Relaxed structures: amorphous SiO2/HfO2 with an oxide layer of 50% Ca and 50% Ge

Each slab has the added oxide between SiO2 below and HfO2 above. Learned potentials melted, quenched and relaxed it. DFT then relaxed only its middle, for up to 12 steps.

A slab (Ca4Ge4Hf24O108Si24), relaxed in r2SCAN:
164
Lattice="10.5 0 0 0 10.5 0 0 0 29" pbc="T T F"
O 0.076 7.246 5.157
O 2.615 6.814 5.333
O 3.907 4.44 5.738
O 7.717 6.801 5.686
O 5.443 2.107 5.824
O 1.752 9.341 5.799
O 6.523 4.466 5.875
Si 1.427 7.761 5.909
O 3.986 0.092 5.983
O 5.176 6.732 5.975
Si 9.23 7.217 6.086
Si 3.738 6.014 6.166
O 6.92 10.473 6.169
Si 5.208 3.607 6.301
O 9.103 8.836 6.272
Si 6.545 5.991 6.442
Si 5.449 0.635 6.503
Si 2.524 10.424 6.731
Si 8.323 10.082 6.94
O 1.488 1.186 6.957
O 9.348 0.839 7.142
O 9.539 5.99 7.13
O 10.342 3.313 7.171
O 1.266 7.563 7.525
Si 0.108 1.765 7.651
O 3.376 6.123 7.751
O 5.057 3.62 7.917
Si 10.142 4.735 7.951
O 5.37 0.556 8.123
O 6.45 5.825 8.093
O 2.964 9.984 8.25
O 7.96 9.428 8.366
Si 2.001 6.512 8.522
O 1.083 5.178 8.562
Si 5.653 4.68 8.98
Si 4.172 0.146 9.128
O 0.64 1.854 9.229
O 9.201 4.396 9.222
O 3.367 1.453 9.693
O 2.331 7.236 9.902
O 6.566 3.82 10.008
Si 7.971 9.344 9.98
Si 1.981 2.163 10.109
O 4.53 5.184 10.079
O 2.38 3.733 10.191
O 9.859 6.616 10.377
O 4.692 9.818 10.393
O 7.506 0.345 10.501
O 9.55 9.195 10.538
O 7.151 8.132 10.56
Si 9.481 5.079 10.655
Si 3.469 4.494 11.122
Si 9.952 7.88 11.374
O 0.093 4.352 11.542
O 8.132 5.036 11.548
Si 2.398 7.277 11.516
Si 6.859 4.001 11.597
O 9.507 1.632 11.722
O 1.714 1.771 11.723
Si 7.995 1.145 11.801
O 2.846 5.766 11.954
O 0.963 7.868 12.007
Si 4.352 9.696 11.976
O 7.021 2.447 12.143
O 3.97 3.239 12.109
O 3.453 8.352 12.102
Ca 6.764 7.002 12.317
O 3.766 0.586 12.538
O 5.953 4.787 12.652
O 9.02 7.653 12.695
Si 3.005 2.084 12.841
Hf 0.017 2.901 12.81
O 5.683 9.242 12.843
O 7.916 0.156 13.091
O 1.877 3.363 13.538
O 8.979 3.583 13.847
Si 6.76 9.889 13.909
Ca 5.533 3.045 14.211
O 3.458 2.017 14.506
Hf 9.597 8.08 14.588
O 7.454 8.677 14.739
O 5.978 0.504 14.772
O 0.678 6.826 14.804
O 0.586 1.872 14.982
O 10.087 9.809 15.316
Ge 2.054 2.91 15.356
Ge 8.422 3.353 15.453
O 6.87 3.981 15.82
O 8.615 1.697 16.038
Ge 10.166 0.843 16.109
O 1.598 4.588 16.06
Ge 0.149 5.808 16.123
O 9.099 6.959 16.15
O 9.534 4.342 16.397
Hf 5.36 0.526 16.675
O 5.175 2.481 16.73
O 2.362 2.502 17.038
O 5.138 8.94 16.992
Ca 7.441 8.312 17.107
O 0.208 0.539 17.723
O 6.946 0.216 17.832
O 0.392 5.719 17.94
Hf 5.848 3.848 17.982
O 3.824 0.393 18.055
O 3.933 4.775 18.134
O 7.236 5.467 18.071
Hf 1.88 4.075 18.211
Hf 9.056 4.394 18.442
O 7.724 2.904 18.635
O 0.014 3.116 18.823
Hf 4.306 9.035 18.761
O 2.844 7.734 18.997
O 8.556 7.885 19.087
O 5.521 7.589 19.414
O 5.441 2.457 19.469
Hf 7.19 1.146 19.564
Hf 0.461 1.246 19.566
Ca 0.354 7.252 19.641
O 2.211 2.604 19.66
Hf 3.873 6.116 19.687
Hf 3.745 1.437 19.768
Hf 7.282 6.612 19.763
O 9.068 0.508 20.088
O 2.096 5.264 20.083
O 2.07 0.036 20.151
O 5.62 5.136 20.19
O 8.985 5.34 20.17
O 5.42 10.4 20.151
O 0.302 1.219 21.816
O 3.793 1.219 21.816
O 7.299 1.215 21.814
O 0.305 6.467 21.797
O 3.788 6.467 21.799
O 7.298 6.461 21.795
O 0.3 3.937 22.009
O 3.8 3.938 22.009
O 7.3 3.932 22
O 0.303 9.191 21.999
O 3.799 9.192 21.999
O 7.3 9.187 21.993
Hf 5.551 5.049 22.283
Hf 9.05 5.048 22.283
Hf 2.05 5.054 22.288
Hf 2.05 10.31 22.297
Hf 5.551 10.305 22.291
Hf 9.052 10.304 22.292
Hf 0.3 2.467 23.404
Hf 3.8 2.468 23.403
Hf 7.3 2.466 23.399
Hf 0.302 7.714 23.384
Hf 3.798 7.716 23.384
Hf 7.301 7.713 23.379
O 5.548 6.42 23.75
O 2.049 1.172 23.779
O 5.55 1.169 23.769
O 9.05 1.167 23.771
O 2.05 3.617 23.822
O 5.553 3.614 23.822
O 9.047 3.613 23.821
O 2.049 6.422 23.762
O 9.051 6.417 23.751
O 2.05 8.864 23.816
O 5.552 8.86 23.811
O 9.049 8.858 23.809

A slab (Ca4Ge4Hf24O108Si24), relaxed in r2SCAN:
164
Lattice="10.5 0 0 0 10.5 0 0 0 29" pbc="T T F"
O 3.287 2.171 5.324
O 3.533 9.895 5.269
O 1.272 0.677 5.357
O 3.229 7.18 5.618
O 9.991 2.781 5.711
O 2.45 4.68 5.835
Si 2.821 0.724 5.872
O 5.011 3.895 6.012
O 9.232 0.253 6.061
Si 0.002 1.269 6.119
O 7.404 2.807 6.168
Si 3.462 3.5 6.231
Si 3.416 8.642 6.299
Si 2.376 6.126 6.529
Si 8.826 3.444 6.639
O 8.62 5.064 6.738
O 0.836 6.633 6.691
Si 6.089 3.212 7.016
O 1.993 8.897 7.095
O 4.726 8.61 7.232
O 7.237 9.408 7.186
O 6.768 6.92 7.432
Si 8.752 9.887 7.36
O 3.221 0.674 7.478
O 9.786 8.64 7.533
Si 0.744 7.982 7.622
O 0.48 1.343 7.678
O 5.498 1.942 7.838
O 3.233 3.182 7.831
Si 6.188 8.374 7.85
Si 7.53 5.58 7.854
O 3.021 6.167 8.044
O 6.457 4.384 8.067
O 9.069 2.975 8.181
Si 3.953 1.817 8.38
O 8.807 0.345 8.679
Si 9.789 1.639 8.738
O 1.08 7.536 9.149
O 8.399 5.744 9.195
Si 2.552 6.875 9.426
O 6.093 8.659 9.434
O 3.574 8.047 9.787
O 3.914 1.68 9.974
O 10.108 1.784 10.32
Si 4.91 8.556 10.538
O 2.462 5.807 10.636
Si 8.94 5.902 10.683
O 8.918 7.497 10.938
O 10.427 5.321 11.042
O 10.481 9.839 11.07
O 4.484 9.982 11.233
Si 4.394 1.101 11.421
Si 9.739 0.712 11.501
O 8.137 0.431 11.702
O 7.884 5.111 11.668
Si 1.278 5.893 11.76
O 5.293 7.64 11.759
O 5.867 1.649 11.86
Ge 10.072 8.379 11.889
O 1.056 7.481 12.097
O 3.321 1.457 12.565
Ca 5.729 5.756 12.675
Si 6.971 0.838 12.784
O 10.36 1.129 12.945
O 1.872 5.202 13.102
O 9.543 3.666 13.211
Si 8.397 4.783 13.236
O 9.258 8.755 13.396
O 9.208 6.167 13.542
Ca 4.185 8.763 13.486
O 6.13 10.271 13.678
O 7.761 1.713 13.92
Ge 9.464 2.143 14.043
O 7.05 4.5 14.029
O 4.103 6.409 14.012
Si 8.746 7.517 14.321
Ge 3.136 1.409 14.351
Si 2.656 5.873 14.396
O 7.161 7.375 14.529
O 1.891 2.603 14.653
O 2.863 10.27 14.81
O 1.693 7.128 14.902
O 4.7 1.837 15.067
O 0.075 5.049 15.63
O 4.856 8.709 15.609
O 10.011 2.374 15.687
O 2.7 4.898 15.701
O 9.686 7.547 15.666
Hf 5.805 0.171 15.769
Ge 0.986 3.519 15.858
Ca 5.986 3.589 15.924
Si 0.488 6.602 15.911
Hf 6.214 7.495 16.33
O 7.344 9.244 16.389
O 7.055 1.553 16.519
O 6.911 5.614 16.803
Ca 2.932 8.942 16.853
O 1.195 6.801 17.366
O 4.63 0.024 17.477
O 1.506 3.578 17.535
O 4.156 6.883 17.627
O 4.392 3.944 17.7
O 9.618 0.115 17.851
Hf 2.863 5.225 17.855
Hf 8.366 1.808 18.01
O 9.398 3.621 17.967
O 9.086 7.082 18.174
Hf 8.29 9.051 18.203
Hf 8.074 5.188 18.403
O 6.522 8.006 18.403
O 7.002 3.243 18.577
O 7.188 0.193 18.96
O 1.322 8.889 19.052
Hf 5.235 0.102 19.343
Hf 0.364 3.506 19.412
Hf 5.301 3.722 19.44
O 1.436 5.336 19.408
Hf 0.257 7.098 19.358
Hf 0.357 0.107 19.523
O 1.396 1.76 19.467
Hf 5.133 7.044 19.451
O 6.518 5.51 19.621
O 9.365 1.85 19.915
O 4.5 1.875 19.881
O 3.976 5.346 19.866
O 4.31 8.877 19.918
O 9.451 5.316 19.976
O 9.392 8.904 19.969
O 0.108 0.103 21.585
O 5.356 0.113 21.571
O 0.11 3.604 21.588
O 5.357 3.61 21.571
O 0.109 7.107 21.588
O 5.358 7.111 21.567
O 2.829 0.107 21.766
O 8.081 0.116 21.778
O 2.832 3.61 21.769
O 8.083 3.613 21.776
O 2.829 7.109 21.765
O 8.085 7.114 21.777
Hf 3.947 8.859 22.05
Hf 3.949 1.859 22.052
Hf 9.2 1.863 22.072
Hf 3.948 5.362 22.052
Hf 9.2 5.362 22.072
Hf 9.199 8.865 22.07
Hf 1.367 0.105 23.165
Hf 6.608 0.115 23.16
Hf 1.369 3.606 23.167
Hf 6.61 3.614 23.159
Hf 1.367 7.107 23.167
Hf 6.61 7.114 23.156
O 0.077 1.856 23.541
O 5.318 1.866 23.528
O 0.072 5.355 23.545
O 5.317 5.367 23.526
O 0.072 8.863 23.544
O 5.317 8.864 23.524
O 2.519 1.856 23.584
O 7.76 1.866 23.594
O 2.515 5.361 23.584
O 7.757 5.364 23.589
O 2.516 8.854 23.584
O 7.757 8.866 23.59

A slab (Ca4Ge4Hf24O108Si24), relaxed in r2SCAN:
164
Lattice="10.5 0 0 0 10.5 0 0 0 29" pbc="T T F"
O 6.418 1.572 5.373
O 6.151 4.342 5.399
O 4.098 6.416 5.374
O 1.29 6.825 5.418
O 8.534 3.008 5.546
O 9.166 7.465 5.519
O 7.341 9.453 5.68
O 0.769 2.7 5.945
Si 6.956 3.012 5.942
O 4.811 10.078 5.938
O 10.021 4.987 6.008
Si 5.498 5.743 6.006
O 6.619 6.899 5.95
Si 6.309 0.128 6.133
Si 10.364 6.546 6.149
Si 2.75 7.057 6.113
Si 7.791 7.989 6.233
O 2.774 8.665 6.344
O 2.642 0.963 6.403
Si 9.867 3.431 6.354
Si 3.431 10.082 6.767
Si 2.055 2.389 6.901
O 3.116 3.634 6.922
O 5.06 5.32 7.513
O 2.64 6.227 7.507
O 6.863 2.955 7.576
O 6.517 0.387 7.718
O 10.346 6.828 7.76
O 8.091 8.083 7.841
O 9.66 3.035 7.928
Si 3.524 4.917 7.866
O 3.594 10.123 8.373
O 1.585 2.335 8.46
Si 6.589 1.735 8.603
Si 9.029 7.041 8.68
O 8.13 5.674 8.854
Si 0.217 2.856 9.151
O 5.211 2.049 9.373
O 3.431 4.471 9.378
O 7.702 1.501 9.764
O 0.233 4.368 9.812
Si 3.818 9.773 9.952
O 9.52 7.715 10.053
O 5.309 9.174 10.141
Si 7.237 5.66 10.245
O 10.403 1.876 10.387
O 5.861 4.833 10.393
O 6.873 7.179 10.614
Si 4.29 4.517 10.728
O 2.823 8.775 10.74
O 3.649 0.633 10.824
Si 4.776 1.758 10.918
Si 10.019 4.797 11.181
Si 6.391 8.595 11.214
O 7.546 9.743 11.243
Si 7.53 0.861 11.258
O 8.367 5.033 11.259
O 4.199 3.12 11.526
O 3.437 5.522 11.617
Si 9.947 7.736 11.627
O 6.062 1.315 11.795
O 0.109 6.176 11.794
O 0.615 8.794 11.947
Si 10.2 2.011 12.021
Si 2.194 8.747 12.249
O 8.652 1.456 12.259
O 10.154 3.656 12.312
O 8.811 7.826 12.715
O 5.702 8.351 12.669
O 0.748 1.365 12.959
O 2.609 7.391 13.026
Si 3.18 5.905 13.152
O 2.69 9.791 13.405
Ca 9.068 5.823 13.629
O 4.672 5.848 13.815
O 2.107 5.058 14.012
Ge 5.569 7.316 14.085
O 7.128 6.986 14.74
Ca 1.436 1.319 14.981
O 8.146 4.424 15.134
Ge 3.132 9.191 15.055
O 4.571 8.134 15.283
Ca 8.225 9.13 15.282
Ca 7.966 2.112 15.392
O 6.673 0.27 15.467
O 1.731 8.305 15.634
O 3.56 0.221 15.732
O 9.826 0.452 15.693
Ge 2.045 4.552 15.706
O 9.46 6.959 15.664
O 0.676 3.445 15.88
O 3.517 3.739 16.054
Ge 8.088 5.839 16.135
O 1.494 5.724 16.932
Hf 5.428 0.293 16.972
Hf 0.444 7.69 17.022
O 6.353 2.355 17.079
O 6.702 5.947 17.234
O 6.592 8.841 17.283
O 8.919 2.187 17.544
O 9.219 8.919 17.487
Hf 10.059 0.335 17.646
Hf 4.901 3.69 17.633
O 9.138 5.336 17.592
O 4.123 5.689 17.695
O 4.037 1.883 17.829
Hf 10.323 3.67 17.826
O 4.087 9.126 17.763
O 1.16 9.604 17.826
Hf 5.199 7.428 17.886
O 0.95 1.773 18.018
O 6.504 0.374 18.828
O 1.315 7.309 18.829
Hf 7.488 2.158 19.006
Hf 2.528 5.669 18.979
Hf 7.751 8.994 19.01
Hf 2.564 2.161 19.12
O 6.445 3.936 19.094
O 1.301 4.03 19.081
Hf 7.75 5.615 19.147
Hf 2.604 9.043 19.09
O 6.432 7.33 19.406
O 8.986 0.288 19.474
O 3.76 3.853 19.476
O 8.993 3.795 19.575
O 3.752 7.337 19.575
O 8.919 7.302 19.583
O 3.243 0.344 19.676
O 2.504 2.085 21.208
O 7.754 2.085 21.211
O 2.504 5.587 21.208
O 7.754 5.586 21.21
O 2.505 9.085 21.208
O 7.754 9.083 21.21
O 5.033 2.084 21.406
O 10.281 2.082 21.41
O 5.033 5.583 21.405
O 10.282 5.582 21.409
O 5.032 9.084 21.405
O 10.282 9.082 21.407
Hf 3.921 0.335 21.692
Hf 9.171 0.33 21.695
Hf 3.921 3.835 21.691
Hf 9.17 3.831 21.696
Hf 3.92 7.334 21.691
Hf 9.17 7.331 21.696
Hf 1.257 2.081 22.795
Hf 6.506 2.083 22.796
Hf 1.258 5.581 22.795
Hf 6.507 5.583 22.796
Hf 1.258 9.08 22.794
Hf 6.506 9.083 22.795
O 0.112 0.33 23.221
O 2.554 0.333 23.165
O 5.361 0.334 23.217
O 7.803 0.332 23.168
O 0.112 3.832 23.223
O 2.553 3.833 23.163
O 5.361 3.835 23.219
O 7.802 3.835 23.169
O 0.114 7.331 23.22
O 2.554 7.334 23.166
O 5.362 7.334 23.217
O 7.803 7.334 23.17

A slab (Ca4Ge4Hf24O108Si24), relaxed in r2SCAN:
164
Lattice="10.5 0 0 0 10.5 0 0 0 29" pbc="T T F"
O 2.559 4.74 5.325
O 4.433 6.752 5.338
O 5.259 4.156 5.394
O 10.474 4.151 5.662
Si 4.066 5.213 5.772
O 2.59 8.597 5.771
O 5.133 9.379 5.834
O 5.955 1.586 5.879
O 10.284 9.016 6.05
O 7.864 3.404 6.072
Si 4.122 8.143 6.178
Si 6.244 3.152 6.259
Si 1.242 4.993 6.276
O 0.971 6.608 6.308
O 7.634 10.082 6.336
Si 6.064 0.06 6.493
Si 1.165 8.214 6.479
Si 9.262 3.897 6.737
Si 8.955 9.348 6.975
O 3.843 5.244 7.372
O 9.126 5.378 7.378
O 8.441 7.936 7.549
O 5.896 3.523 7.805
O 1.379 4.453 7.828
O 4.256 7.725 7.776
O 5.434 0.229 7.993
O 9.848 2.943 7.951
O 1.408 8.662 8.012
O 6.817 6.023 8.152
Si 8.358 6.497 8.229
O 9.446 10.3 8.189
Si 3.867 6.323 8.565
O 7.515 1.577 8.945
Si 0.545 3.571 8.925
Si 6.134 4.733 8.866
Si 6.265 0.566 9.32
Si 8.573 0.389 9.385
O 0.253 7.132 9.53
Si 1.581 7.979 9.459
O 4.82 5.465 9.595
O 2.715 6.783 9.58
O 7.317 9.854 9.725
O 1.306 2.473 9.813
O 8.517 6.406 9.833
O 6.962 4.122 10.092
O 10.426 4.577 10.053
Si 9.973 6.076 10.436
O 5.338 1.026 10.537
O 9.465 0.778 10.636
O 1.755 8.937 10.712
Si 1.56 2.331 11.467
O 2.099 0.811 11.666
Si 7.173 3.994 11.689
O 4.053 9.585 11.749
O 8.112 2.695 11.917
Si 2.445 9.773 11.919
Si 5.117 0.27 11.966
O 2.509 3.487 11.969
Ca 3.619 5.279 12.03
O 10.162 6.44 11.98
Si 9.252 1.551 12.057
O 0.145 2.303 12.323
O 5.657 3.733 12.301
O 7.663 5.411 12.284
O 6.494 10.056 12.398
O 4.5 1.392 12.988
O 8.919 0.318 13.114
Ge 8.833 6.441 13.123
O 8.28 8.135 13.139
O 2.099 9.263 13.411
Si 7.729 9.653 13.359
Si 5.291 2.72 13.561
O 2.678 6.356 13.769
O 6.668 2.091 14.055
O 9.502 5.494 14.425
Ge 2.552 7.889 14.579
O 4.569 3.708 14.653
O 7.247 9.891 14.884
O 7.095 4.872 15.023
O 3.999 8.446 15.399
Ge 6.617 0.983 15.453
Ca 2.501 4.83 15.591
Ca 3.04 0.063 15.682
Ca 9.873 0.175 15.739
O 1.176 8.173 15.651
Si 8.495 5.402 15.762
O 1.208 1.427 15.937
Ge 5.624 4.678 15.892
O 4.972 1.171 15.959
O 8.239 6.97 16.02
O 8.1 1.574 16.094
O 4.451 5.884 16.194
O 8.95 4.343 16.915
O 6.042 3.663 17.287
O 2.179 6.088 17.419
O 2.922 3.46 17.459
Hf 4.676 7.655 17.534
O 6.315 8.887 17.506
O 9.743 9.152 17.452
Hf 1.004 7.781 17.707
O 2.889 8.691 17.718
O 2.995 0.878 17.801
Hf 1.313 2.102 17.814
O 6.4 6.345 17.761
O 9.862 1.386 17.858
O 9.863 6.612 17.938
Hf 8.046 7.668 17.92
O 6.396 1.25 18.027
Hf 8.093 2.386 17.981
Hf 4.574 2.232 18.072
O 0.772 3.828 18.832
Hf 2.687 5.021 19.062
Hf 6.222 5.019 19.229
Hf 9.767 5.127 19.215
Hf 9.822 10.288 19.228
O 7.977 3.897 19.312
O 4.356 6.322 19.327
Hf 2.885 10 19.318
Hf 6.332 10.134 19.263
O 4.566 3.771 19.411
O 4.672 8.977 19.398
O 1.007 9.05 19.355
O 8.095 9.117 19.433
O 1.165 1.063 19.639
O 4.547 1.027 19.732
O 8.168 1.146 19.707
O 1.103 6.252 19.737
O 8.009 6.404 19.685
O 2.808 5.192 21.337
O 6.309 5.192 21.337
O 9.81 5.192 21.335
O 2.809 10.441 21.338
O 6.308 10.441 21.338
O 9.811 10.441 21.339
O 2.809 2.466 21.53
O 6.309 2.467 21.532
O 9.807 2.467 21.53
O 2.808 7.718 21.529
O 6.309 7.718 21.532
O 9.808 7.718 21.53
Hf 1.057 1.352 21.82
Hf 4.558 1.352 21.821
Hf 8.058 1.352 21.821
Hf 1.058 6.602 21.819
Hf 4.558 6.603 21.819
Hf 8.058 6.603 21.819
Hf 2.809 3.938 22.919
Hf 6.309 3.938 22.92
Hf 9.809 3.939 22.92
Hf 2.809 9.188 22.921
Hf 6.309 9.188 22.922
Hf 9.81 9.188 22.922
O 1.058 2.791 23.343
O 4.559 2.791 23.346
O 8.058 2.79 23.348
O 1.058 5.232 23.293
O 4.558 5.232 23.293
O 8.06 5.232 23.293
O 1.059 8.04 23.345
O 4.558 8.04 23.345
O 8.059 8.04 23.347
O 1.059 10.482 23.295
O 4.559 10.482 23.296
O 8.058 10.481 23.295

A slab (Ca4Ge4Hf24O108Si24), relaxed in r2SCAN:
164
Lattice="10.5 0 0 0 10.5 0 0 0 29" pbc="T T F"
O 8.712 0.802 5.433
O 0.924 1.578 5.547
O 3.571 0.845 5.6
O 3.072 6.178 5.588
O 9.361 3.34 5.675
O 2.744 3.464 5.688
O 6.132 10.405 5.831
O 8.337 8.736 5.874
Si 9.87 1.815 6.012
O 0.664 5.128 5.996
Si 2.43 1.911 6.117
O 8.807 6.131 6.084
O 4.128 8.732 6.058
Si 2.249 4.91 6.237
Si 7.721 10.218 6.176
Si 9.651 4.77 6.418
Si 4.583 10.281 6.358
Si 3.612 7.319 6.645
Si 8.448 7.494 6.914
O 4.711 6.505 7.523
O 9.931 1.533 7.616
O 7.008 7.413 7.608
O 2.51 1.845 7.744
O 2.352 7.602 7.654
O 7.852 10.403 7.789
O 2.392 4.998 7.862
O 4.439 0.126 7.96
O 9.295 4.494 7.991
O 9.434 7.773 8.192
O 7.606 2.42 8.285
O 6.715 4.896 8.373
Si 6.062 6.389 8.383
Si 8.604 1.15 8.47
Si 7.96 3.932 8.743
Si 2.115 6.365 8.693
Si 3.667 1.329 8.762
O 4.771 2.489 9.138
O 0.691 6.486 9.438
Si 9.98 7.523 9.673
O 3.141 6.632 9.909
O 6.034 6.953 9.899
O 9.192 0.837 9.964
O 2.993 0.661 10.06
O 8.169 3.964 10.345
O 4.78 4.764 10.293
O 10.348 8.99 10.263
Si 4.622 3.174 10.639
O 9.018 6.878 10.822
Si 5.484 5.973 11.046
Si 9.986 10.376 11.004
O 2.808 8.887 11.21
Si 3.094 7.335 11.346
O 6.023 2.773 11.41
O 3.329 2.976 11.491
Si 2.608 10.477 11.451
O 0.958 0.277 11.701
Si 7.243 3.778 11.672
O 6.595 5.297 12.019
O 4.54 6.892 12.014
O 1.97 6.624 12.254
O 8.983 10.291 12.305
Si 8.963 7.047 12.438
O 3.483 0.317 12.769
O 7.711 8.059 12.824
O 8.129 3.282 12.898
O 0.25 3.874 12.852
Ca 2.355 4.265 13.012
O 10.292 7.777 13.014
O 8.82 5.717 13.3
Si 7.852 9.636 13.329
O 6.4 10.321 13.392
Si 9.38 4.158 13.529
Si 1.225 7.242 13.599
Ge 4.682 10.281 14.018
Ca 0.459 10.313 14.117
Ca 6.115 6.705 14.187
O 1.868 8.578 14.196
O 4.509 8.665 14.551
O 1.487 6.14 14.711
O 8.781 9.637 14.703
O 2.734 3.481 14.983
O 9.315 3.883 15.133
O 4.434 1.072 15.2
O 4.391 6.084 15.313
O 6.594 4.765 15.41
O 1.384 1.116 15.558
Ge 2.955 1.955 15.667
Hf 3.095 7.571 15.801
Ge 7.761 3.585 15.948
O 6.907 7.974 15.889
O 7.263 1.923 15.961
Ge 8.387 8.821 16.265
Ca 1.325 4.688 16.553
O 2.537 9.249 16.817
Hf 5.349 5.269 17.031
O 9.441 7.672 17.122
O 1.71 6.831 17.331
O 7.545 9.978 17.329
O 10.073 10.189 17.32
O 2.76 2.134 17.449
O 3.426 4.845 17.444
O 5.292 3.205 17.534
O 4.416 7.219 17.497
Hf 0.808 1.294 17.608
Hf 6.136 1.407 17.584
O 0.001 3.099 17.618
O 7.903 4.013 17.636
O 5.031 10.191 17.589
Hf 6.06 8.393 17.974
Hf 1.008 8.619 17.994
O 6.888 6.443 18.131
O 1.701 0.116 18.882
O 7.593 1.517 18.951
Hf 9.059 3.224 19.01
Hf 3.664 3.409 18.984
Hf 8.643 6.852 19.034
Hf 3.103 6.368 19.077
Hf 3.594 10.075 19.082
Hf 8.747 10.264 19.079
O 2.344 8.266 19.416
O 7.549 8.583 19.378
O 10.068 1.402 19.488
O 4.597 1.455 19.463
O 2.12 4.702 19.469
O 4.815 5.053 19.497
O 9.645 5.116 19.479
O 10.048 8.495 19.523
O 4.886 8.557 19.606
O 3.602 3.22 21.176
O 8.857 3.239 21.176
O 3.608 6.71 21.182
O 8.86 6.738 21.174
O 3.601 10.233 21.185
O 8.854 10.227 21.184
O 0.879 3.232 21.378
O 6.131 3.229 21.364
O 0.887 6.732 21.375
O 6.133 6.726 21.365
O 0.88 10.229 21.39
O 6.126 10.23 21.38
Hf 5.01 1.481 21.666
Hf 10.267 1.482 21.668
Hf 5.011 4.976 21.66
Hf 10.267 4.984 21.661
Hf 5.018 8.475 21.663
Hf 10.267 8.479 21.673
Hf 2.351 3.228 22.765
Hf 7.595 3.234 22.756
Hf 2.35 6.723 22.767
Hf 7.601 6.729 22.756
Hf 2.352 10.227 22.773
Hf 7.598 10.231 22.764
O 3.641 1.48 23.142
O 8.887 1.488 23.13
O 3.64 4.967 23.136
O 8.887 4.988 23.127
O 3.642 8.471 23.13
O 8.89 8.48 23.14
O 1.2 1.482 23.198
O 6.448 1.487 23.189
O 1.197 4.982 23.194
O 6.446 4.98 23.185
O 1.202 8.474 23.204
O 6.451 8.477 23.188

A slab (Ca4Ge4Hf24O108Si24), relaxed in r2SCAN:
164
Lattice="10.5 0 0 0 10.5 0 0 0 29" pbc="T T F"
O 4.519 5.859 5.207
O 6.736 7.377 5.346
O 4.384 8.617 5.309
O 4.951 3.143 5.542
O 5.227 0.574 5.744
O 8.844 5.83 5.685
Si 5.155 7.275 5.73
O 8.979 3.137 5.884
O 2.621 10.382 5.996
O 0.638 4.596 6.141
Si 4.517 4.554 6.199
Si 4.161 9.939 6.216
Si 8.043 7.101 6.281
O 9.036 8.365 6.343
O 8.569 0.456 6.39
Si 9.541 4.578 6.4
O 1.422 2.11 6.451
Si 5.426 1.963 6.559
Si 8.461 1.982 6.905
O 3.075 4.313 6.892
Si 1.598 0.597 7.032
Si 1.624 3.633 7.006
O 6.899 2.22 7.125
Si 9.264 9.726 7.18
O 0.322 10.137 7.224
O 5.689 4.797 7.305
O 5.017 7.252 7.357
O 7.51 6.721 7.779
O 4.508 1.939 7.913
O 4.37 9.854 7.855
O 9.303 4.631 8.034
Si 6.006 6.187 8.078
O 9.339 2.092 8.287
O 2.257 0.732 8.51
O 1.1 3.578 8.559
O 8.564 9.489 8.647
Si 3.866 0.668 8.697
Si 10.008 3.449 8.919
O 5.831 6.128 9.647
Si 9.345 9.207 10.069
O 9.947 7.697 10.239
O 4.003 0.967 10.31
O 0.175 10.137 10.283
O 7.186 1.678 10.444
O 9.569 3.317 10.457
O 0.944 5.541 10.708
O 2.462 3.319 10.8
O 3.693 5.517 10.961
Si 5.05 6.372 11.018
Si 8.303 2.513 11.16
O 4.57 7.892 11.23
Si 3.072 1.924 11.348
Si 2.289 4.821 11.322
Si 10.296 6.546 11.327
O 8.372 9.544 11.346
O 2.303 9.166 11.645
Si 1.071 10.21 11.644
O 8.843 5.937 11.678
O 1.734 1.155 11.806
O 7.519 3.704 11.974
Ca 5.9 1.021 12.155
O 6.149 5.984 12.158
O 8.962 1.522 12.313
Si 7.587 5.242 12.412
Si 3.649 8.609 12.378
O 4.064 2.207 12.554
Si 8.929 10.424 12.63
O 0.473 7.038 12.737
O 0.001 9.997 12.874
O 2.143 4.998 12.963
O 4.644 9.63 13.103
O 3.041 7.466 13.406
Si 1.759 6.483 13.578
O 7.962 10.175 13.89
O 7.798 5.266 14.019
O 6.278 2.725 14.448
Ca 4.05 2.839 14.635
Ca 6.128 8.86 14.605
Ge 7.6 3.74 14.906
O 1.39 6.308 15.144
O 9.048 2.977 15.339
O 5.336 7.048 15.612
Ca 8.757 0.883 15.816
O 4.472 0.954 15.754
O 3.914 4.455 16.419
O 6.864 4.637 16.407
Ge 5.29 5.582 16.398
O 6.87 9.984 16.558
Ge 5.825 0.975 16.749
O 0.22 8.58 16.833
Hf 0.845 6.792 16.942
O 7.135 2.032 17.276
O 9.785 5.922 18.072
O 9.044 0.347 18.171
O 5.379 5.48 18.209
O 2.285 7.578 18.215
O 5.179 0.245 18.324
O 2.25 2.515 18.263
Hf 7.006 3.918 18.366
O 1.574 5.05 18.435
O 5.226 2.941 18.512
Hf 3.495 4.017 18.51
O 5.399 8.209 18.496
O 8.724 8.314 18.506
O 1.886 10.298 18.468
O 9.053 3.382 18.582
Hf 0 9.509 18.637
Hf 7.101 9.454 18.586
Hf 3.616 9.337 18.81
Ge 10.464 4.404 19.081
O 7.326 5.585 19.693
Hf 8.903 1.616 19.821
Hf 1.938 1.438 19.881
Hf 5.481 6.731 19.863
Hf 8.897 6.853 19.873
O 7.167 0.372 20.005
Hf 5.343 1.553 19.986
O 3.659 5.536 20.002
Hf 1.952 6.597 19.994
O 0.075 0.479 20.17
O 0.243 8.144 20.212
O 3.667 0.267 20.252
O 7.108 2.867 20.303
O 0.3 2.984 20.256
O 3.615 2.85 20.413
O 0.047 5.59 20.436
O 3.592 8.069 20.379
O 7.105 8.073 20.385
O 1.907 1.749 22.034
O 5.399 1.746 22.035
O 8.894 1.746 22.036
O 1.903 7.005 22.009
O 5.397 7 22.013
O 8.895 7.001 22.01
O 1.903 4.275 22.219
O 5.399 4.273 22.229
O 8.899 4.272 22.224
O 1.906 9.532 22.207
O 5.408 9.53 22.21
O 8.903 9.53 22.208
Hf 0.152 3.16 22.516
Hf 3.651 3.157 22.521
Hf 7.148 3.159 22.522
Hf 0.154 8.415 22.487
Hf 3.655 8.412 22.489
Hf 7.154 8.412 22.491
Hf 1.907 0.491 23.611
Hf 5.406 0.491 23.614
Hf 8.904 0.49 23.613
Hf 1.903 5.753 23.598
Hf 5.399 5.753 23.605
Hf 8.901 5.753 23.6
O 0.153 1.786 23.986
O 3.653 1.785 23.995
O 7.148 1.787 23.997
O 0.153 4.605 24.034
O 3.648 4.603 24.041
O 7.151 4.606 24.04
O 0.15 7.045 23.959
O 3.648 7.045 23.966
O 7.148 7.045 23.968
O 0.155 9.843 24.025
O 3.657 9.841 24.025
O 7.158 9.842 24.03
